Relaxed structures: I4/mcm SrS2(001) on Pm-3m BaSnO3(110)

2 cells of SrS2(001) on 3 of BaSnO3(110), with [010] along [1-10]; the film is strained by +1.3% and −4.5% in the plane and +1.3% along its normal. The learned potential PET-MAD placed the film on the substrate, for up to three pairs of terminations. DFT then relaxed up to 6 Å on each side of the interface, with the rest of the substrate held and the rest of the film rigid, and the same atoms of each slab alone.

The interface (21 Ba, 63 O, 40 S, 21 Sn and 20 Sr atoms), relaxed in r2SCAN+rVV10:
165
Lattice="0 5.8312 0 -12.3698 0 0 0 0 53.76" pbc="T T F"
O -10.307 4.471 7.005
O -6.184 4.471 7.005
O -2.061 4.471 7.005
Ba -8.245 5.684 8.013
Ba -4.122 5.684 8.013
Ba 0.001 5.684 8.013
O -8.245 2.621 8.157
O -4.122 2.621 8.157
O 0.001 2.621 8.157
Sn -10.307 2.974 8.254
Sn -6.183 2.974 8.254
Sn -2.06 2.974 8.254
O -10.308 1.304 9.452
O -6.185 1.304 9.452
O -2.061 1.304 9.452
O -10.312 4.23 9.825
O -6.188 4.23 9.825
O -2.065 4.23 9.825
O -8.247 0.017 11.084
O -4.124 0.017 11.084
O -0.001 0.017 11.084
Ba -8.249 2.889 11.134
Ba -4.126 2.889 11.134
Ba -0.003 2.889 11.134
Sn -10.309 5.826 11.088
Sn -6.185 5.826 11.088
Sn -2.062 5.826 11.088
O -10.308 1.458 12.557
O -6.185 1.458 12.557
O -2.062 1.458 12.557
O -10.308 4.373 12.557
O -6.185 4.373 12.557
O -2.062 4.373 12.557
Ba -8.246 0 14.015
Ba -4.123 0 14.015
Ba 0 0 14.015
Sn -10.308 2.916 14.015
O -8.246 2.916 14.015
Sn -6.185 2.916 14.015
O -4.123 2.916 14.015
Sn -2.062 2.916 14.015
O 0 2.916 14.015
O -10.308 1.458 15.472
O -6.185 1.458 15.472
O -2.062 1.458 15.472
O -10.308 4.373 15.472
O -6.185 4.373 15.472
O -2.062 4.373 15.472
Sn -10.308 0 16.93
O -8.246 0 16.93
Sn -6.185 0 16.93
O -4.123 0 16.93
Sn -2.062 0 16.93
O 0 0 16.93
Ba -8.246 2.916 16.93
Ba -4.123 2.916 16.93
Ba 0 2.916 16.93
O -10.308 1.458 18.388
O -6.185 1.458 18.388
O -2.062 1.458 18.388
O -10.308 4.373 18.388
O -6.185 4.373 18.388
O -2.062 4.373 18.388
Ba -8.246 0 19.846
Ba -4.123 0 19.846
Ba 0 0 19.846
Sn -10.308 2.916 19.846
O -8.246 2.916 19.846
Sn -6.185 2.916 19.846
O -4.123 2.916 19.846
Sn -2.062 2.916 19.846
O 0 2.916 19.846
O -10.308 1.458 21.304
O -6.185 1.458 21.304
O -2.062 1.458 21.304
O -10.308 4.373 21.304
O -6.185 4.373 21.304
O -2.062 4.373 21.304
Sn -6.202 0.001 22.738
O -4.108 0.004 22.747
Ba -4.128 2.903 22.734
O -0.002 5.826 22.749
O -8.253 0.015 22.754
Sn -2.054 0.002 22.77
Ba -12.356 2.899 22.77
Ba -8.253 2.896 22.766
Sn -10.294 5.827 22.756
O -10.303 4.302 24.117
O -6.191 4.315 24.089
O -10.335 1.377 24.324
O -6.183 1.382 24.265
O -2.022 1.39 24.342
O -2.054 4.421 24.314
O -4.108 2.788 25.465
Ba -4.205 5.785 25.538
O -8.228 2.797 25.608
O -0.021 2.858 25.585
Sn -6.166 2.962 25.629
Ba -12.272 5.75 25.588
Sn -2.075 2.93 25.719
Sn -10.3 2.964 25.698
Ba -8.229 5.698 25.752
O -10.338 4.51 26.942
O -6.045 4.47 26.909
O -2.276 3.471 27.613
S -6.247 1.481 27.719
S -10.043 1.584 27.891
S -11.952 1.039 28.418
S -4.416 0.933 28.486
Sr -4.738 3.909 28.887
Sr -10.984 4.296 29.296
Sr -1.89 1.908 29.695
Sr -7.957 1.563 29.99
S -0.983 5.261 31.386
S -8.776 3.894 31.516
S -7.099 5.171 31.524
S -10.352 0.85 31.573
S -11.754 2.425 31.594
S -5.558 2.41 31.571
S -2.601 3.923 31.569
S -4.097 0.909 31.727
Sr -7.956 1.639 33.487
Sr -1.771 1.639 33.487
Sr -11.048 4.557 33.489
Sr -4.863 4.557 33.489
S -11.811 0.919 35.422
S -5.626 0.919 35.422
S -10.285 2.361 35.421
S -4.1 2.361 35.421
S -7.19 3.829 35.42
S -1.006 3.829 35.42
S -8.721 5.282 35.423
S -2.536 5.282 35.423
Sr -7.956 1.641 37.356
Sr -1.771 1.641 37.356
Sr -11.048 4.554 37.354
Sr -4.863 4.554 37.354
S -10.283 0.913 39.287
S -4.098 0.913 39.287
S -11.813 2.366 39.29
S -5.629 2.366 39.29
S -8.718 3.835 39.289
S -2.533 3.835 39.289
S -7.193 5.277 39.288
S -1.008 5.277 39.288
Sr -7.956 1.639 41.221
Sr -1.771 1.639 41.221
Sr -11.048 4.557 41.223
Sr -4.863 4.557 41.223
S -11.785 0.888 43.128
S -5.601 0.888 43.128
S -10.309 2.392 43.13
S -4.125 2.392 43.13
S -7.169 3.861 43.202
S -0.984 3.861 43.202
S -8.745 5.254 43.194
S -2.56 5.254 43.194
Sr -7.951 1.633 45.009
Sr -1.766 1.633 45.009
Sr -11.046 4.559 45.183
Sr -4.861 4.559 45.183
S -11.904 2.209 46.735
S -5.72 2.209 46.735
S -10.169 1.053 46.752
S -3.984 1.053 46.752

The strained slab of I4/mcm SrS2(001) alone (40 S and 20 Sr atoms), relaxed in r2SCAN+rVV10:
60
Lattice="0 5.8312 0 -12.3698 0 0 0 0 33.6" pbc="T T F"
S -6.064 2.931 7.182
S -12.017 1.051 7.598
S -10.186 2.088 7.674
S -4.72 1.656 8.203
Sr -7.763 1.707 9.217
Sr -10.967 4.604 9.154
Sr -1.837 1.665 9.323
Sr -4.895 4.524 9.271
S -8.675 3.865 11.11
S -2.536 3.873 11.13
S -7.143 5.317 11.144
S -0.98 5.298 11.113
S -10.28 0.936 11.234
S -11.784 2.42 11.205
S -4.079 0.927 11.335
S -5.582 2.389 11.374
Sr -7.933 1.668 13.143
Sr -1.748 1.668 13.143
Sr -11.025 4.587 13.145
Sr -4.84 4.587 13.145
S -11.788 0.949 15.078
S -5.603 0.949 15.078
S -10.262 2.39 15.077
S -4.077 2.39 15.077
S -7.168 3.858 15.076
S -0.983 3.858 15.076
S -8.698 5.312 15.079
S -2.513 5.312 15.079
Sr -7.933 1.671 17.012
Sr -1.748 1.671 17.012
Sr -11.025 4.584 17.01
Sr -4.84 4.584 17.01
S -10.26 0.943 18.943
S -4.075 0.943 18.943
S -11.791 2.396 18.946
S -5.606 2.396 18.946
S -8.695 3.864 18.945
S -2.51 3.864 18.945
S -7.17 5.306 18.944
S -0.985 5.306 18.944
Sr -7.933 1.668 20.877
Sr -1.748 1.668 20.877
Sr -11.025 4.587 20.879
Sr -4.84 4.587 20.879
S -11.762 0.917 22.784
S -5.578 0.917 22.784
S -10.287 2.422 22.786
S -4.102 2.422 22.786
S -7.146 3.891 22.858
S -0.961 3.891 22.858
S -8.722 5.283 22.85
S -2.537 5.283 22.85
Sr -7.928 1.663 24.665
Sr -1.743 1.663 24.665
Sr -11.023 4.589 24.839
Sr -4.838 4.589 24.839
S -10.146 1.083 26.408
S -3.961 1.083 26.408
S -11.882 2.238 26.391
S -5.697 2.238 26.391
